Relaxed point defects in Be2MnP2 (P-4m2)

Each is one defect in a periodic cell, named by the atoms that it adds and removes. Nearby atoms may have rearranged, and its site needn't be the most stable one. Unless it was free, the lattice is the bulk crystal's, which may come from another functional.

One interstitial H atom (Be16HMn8P16, net moment 1 μB), relaxed in r2SCAN with the lattice free:
41
Lattice="7.2438 -0.0001 -5.7443 0.01 -7.2758 5.7567 -14.5273 14.5518 -11.5385" pbc="T T T"
P -9.086 10.888 -12.823
Be -5.442 9.052 -11.609
Be -7.249 10.894 -11.613
P -7.263 9.052 -10.444
Mn -5.453 5.459 -8.658
Mn -8.949 9.053 -8.659
Mn -1.842 5.368 -8.644
P -5.411 3.617 -7.073
P -12.665 7.212 -7.086
P -1.825 3.587 -6.984
P -9.079 7.243 -6.996
Be -9.075 5.409 -5.778
Be -5.448 5.408 -5.781
Be -10.903 7.243 -5.756
Be -7.249 7.219 -5.753
Be -1.869 1.777 -5.728
Be 1.817 1.776 -5.738
Be -3.649 3.586 -5.743
Be 0.005 3.609 -5.74
P -3.729 1.777 -4.459
P -0.02 1.776 -4.503
P -10.89 5.409 -4.535
P -7.261 5.385 -4.525
Mn 1.81 -1.906 -2.888
Mn 5.423 -1.814 -2.874
Mn -5.709 1.776 -2.876
Mn -1.839 1.776 -2.893
H -7.091 1.779 -2.104
P -1.813 -0.059 -1.297
P -5.413 -0.029 -1.255
P 1.842 -3.695 -1.243
Be 5.395 -5.499 -0.052
Be 0.024 -0.066 -0.087
Be 3.649 -3.688 0.004
Be -1.812 -1.856 -0.009
Be 1.816 -1.855 -0.013
Be -3.605 -0.035 -0.007
P -3.626 -1.856 1.235
P 0.003 -1.833 1.244
P 3.663 -5.499 1.278
Mn 1.815 -5.499 2.856
